Relaxed surfaces of Cu2B2Se3S (C2)

Miller indices refer to the conventional cell with roughly a = 10.8 Å, b = 5.3 Å, c = 5.2 Å, beta = 117.8°. A slab's termination, or an adsorbate's site, needn't be the most stable one. Unless it was free, the lattice is the bulk crystal's, which may come from another functional.

A (11-1) slab (6 B, 6 Cu, 3 S and 9 Se atoms), relaxed in r2SCAN with the first 8 atoms held:
24
Lattice="5.9787 0 0 -1.4977 5.8579 0 0 0 23.7275" pbc="T T F"
Se 3.398 0.628 10.757
B 1.404 0.024 10.86
Cu 3.609 2.986 11.03
Se -0.144 3.802 11.077
Se 0.58 0.88 12.582
B 0.715 2.958 12.78
Cu 2.889 5.723 12.773
S 2.577 3.497 12.971
Se -0.351 3.655 6.688
Se 3.856 0.883 7.364
Cu 0.191 5.717 7.66
B 4.237 2.869 7.773
Cu 0.408 2.905 8.814
Se 2.826 3.769 8.9
B 3.032 5.842 9.096
S 0.395 0.6 9.309
Se -0.428 3.534 14.412
B 3.561 2.874 14.546
Se 3.429 0.792 14.78
Cu 1.033 0.055 14.911
B 3.33 5.769 15.947
Cu 0.836 2.565 16.127
Se 2.951 3.753 16.315
S 0.171 0.615 16.92

A (101) slab (12 B, 12 Cu, 6 S and 18 Se atoms), relaxed in r2SCAN:
48
Lattice="5.263 0 0 0 13.919 0 0 0 23.251" pbc="T T F"
Se 1.278 8.754 6.748
S 1.599 5.628 7.127
Se 0.87 12.749 7.097
Se 1.212 2.491 7.378
Cu 2.085 10.798 7.541
B 2.153 7.315 7.68
Cu 2.387 0.481 7.788
B 2.293 4.087 7.874
Cu 0.099 5.938 8.82
Se 3.972 3.992 8.872
Cu 0.263 9.398 8.857
B 5.254 12.866 8.9
S 4.205 0.616 8.981
B 5.187 2.24 9.021
Se 3.642 7.611 8.999
Se 3.912 11.197 9.049
Cu 2.679 0.728 10.631
Se 1.261 12.738 10.598
S 1.579 9.447 10.729
B 2.592 11.13 10.681
Se 1.028 2.478 10.775
B 2.601 7.793 10.795
Cu 2.688 4.218 10.851
Se 1.306 6.148 10.868
Se 3.938 7.668 12.383
Cu 0.056 9.598 12.4
S 4.21 4.369 12.522
B 5.232 6.023 12.456
Se 3.66 11.338 12.476
B 5.223 2.685 12.57
Cu 0.047 13.087 12.62
Se 3.893 1.078 12.653
Se 1.281 2.618 14.202
B 2.555 11.576 14.23
Se 1.01 6.204 14.252
S 1.574 13.199 14.27
B 2.623 0.95 14.351
Cu 2.894 4.418 14.394
Cu 2.731 7.878 14.431
Se 1.341 9.823 14.379
B 4.925 9.729 15.377
Cu 5.018 13.334 15.463
B 4.785 6.501 15.571
Cu 4.716 3.018 15.71
Se 3.843 11.324 15.873
S 4.23 8.188 16.125
Se 3.501 1.066 16.154
Se 3.909 5.062 16.503

A (11-1) slab (6 B, 6 Cu, 3 S and 9 Se atoms), relaxed in r2SCAN with the first 8 atoms held:
24
Lattice="5.9787 0 0 -1.4977 5.8579 0 0 0 23.6949" pbc="T T F"
Se 0.58 0.88 10.757
Cu 2.889 5.723 10.948
B 0.715 2.958 10.954
S 2.577 3.497 11.145
Se -0.417 3.529 12.618
B 3.568 2.925 12.721
Cu 1.292 0.029 12.891
Se 3.518 0.846 12.938
Se 2.857 3.898 6.715
S 0.449 0.434 7.492
Cu 1.056 2.668 7.595
B 3.21 5.473 7.794
Se 3.423 0.724 8.9
Cu 3.479 3.307 8.953
B 1.471 0.021 9.054
Se -0.141 3.809 9.275
Se 2.719 3.798 14.399
B 4.432 0.008 14.639
S 0.3 0.627 14.839
Cu 0.418 3.025 14.89
B -0.039 5.485 15.922
Cu 3.872 2.724 16.11
Se 3.329 0.426 16.343
Se -0.327 3.904 16.999

A (210) slab (12 B, 12 Cu, 6 S and 18 Se atoms), relaxed in r2SCAN with the first 16 atoms held:
48
Lattice="5.1667 0 0 0.1574 14.1769 0 0 0 23.3252" pbc="T T F"
Se 5.167 6.58 10.596
B 3.802 4.999 10.723
B 3.869 1.41 10.773
Se 4.903 3.228 10.761
Se 0.264 10.309 10.77
Cu 4.005 12.205 10.767
Cu 3.823 8.554 10.885
S 5.245 14.08 10.967
Se 2.505 1.445 12.358
Se 2.768 5.174 12.532
Cu 1.343 7.07 12.529
B 1.365 10.452 12.536
Se 2.398 12.27 12.524
B 1.297 14.042 12.485
Cu 1.161 3.419 12.648
S 2.583 8.945 12.73
Se 5.134 2.562 6.827
Se 5.019 13.459 6.998
Se 0.47 6.428 7.109
S 5.279 10.312 7.532
Cu 4.322 8.289 7.609
B 4.283 1.063 7.682
Cu 4.271 4.586 7.692
B 4.281 11.822 7.912
Cu 1.209 3.244 8.818
B 1.311 6.548 8.934
Se 2.587 11.829 8.876
Se 2.797 1.289 9.016
Se 2.422 8.374 8.97
B 1.334 10.095 9.014
Cu 1.193 13.803 8.985
S 2.597 5.037 9.174
Se 5.188 10.473 14.166
Se 0.098 0.01 14.269
B 3.902 5.339 14.263
Se 4.912 7.109 14.298
B 3.75 8.899 14.326
Cu 3.753 1.847 14.378
S 5.017 3.703 14.426
Cu 3.728 12.378 14.532
B 1.439 3.612 15.304
B 1.585 0.164 15.609
Cu 1.58 7.275 15.68
Cu 1.81 11.009 15.734
Se 2.58 5.155 15.873
Se 2.182 1.978 16.216
Se 2.987 9.039 16.182
S 2.539 12.981 16.411

A (30-1) slab (12 B, 12 Cu, 6 S and 18 Se atoms), relaxed in r2SCAN with the first 16 atoms held:
48
Lattice="5.263 0 0 0 14.1507 0 0 0 23.1181" pbc="T T F"
Se 1.221 5.616 10.537
B 5.142 10.776 10.631
Cu 5.258 0.253 10.703
S 1.522 1.915 10.692
Cu 5.258 3.577 10.681
Se 0.967 8.991 10.692
B 5.142 7.205 10.753
Se 1.221 12.366 10.847
Se 3.853 10.776 12.271
Se 3.599 0 12.426
B 2.511 1.785 12.365
Cu 2.627 5.413 12.437
S 4.153 7.075 12.426
Cu 2.627 8.738 12.415
B 2.511 12.365 12.487
Se 3.853 3.375 12.581
Se 1.146 9.615 6.728
Se 0.948 12.825 7.066
S 1.64 5.709 7.184
Se 1.299 1.901 7.394
Cu 0.288 4.021 7.649
Cu 0.464 7.552 7.568
B 0.288 11.042 7.692
B 0.196 0.331 7.906
Cu 2.419 9.147 8.745
B 2.456 5.616 8.834
Se 3.774 0.354 8.854
Se 3.624 3.821 8.929
Cu 2.549 12.424 8.867
B 2.546 2.099 9.05
S 4.187 10.862 8.967
Se 3.859 7.217 9.063
Se 1.228 1.773 14.055
B 5.178 6.891 14.068
Se 0.992 5.169 14.189
S 1.555 12.28 14.152
B 5.087 3.375 14.284
Se 1.142 8.637 14.264
Cu 5.181 10.717 14.251
Cu 5.051 13.994 14.373
B 2.827 8.66 15.212
B 2.919 12.099 15.426
Cu 3.096 1.438 15.55
Cu 2.919 4.969 15.469
Se 3.93 7.089 15.724
S 4.271 3.282 15.934
Se 3.579 10.316 16.052
Se 3.778 13.527 16.39
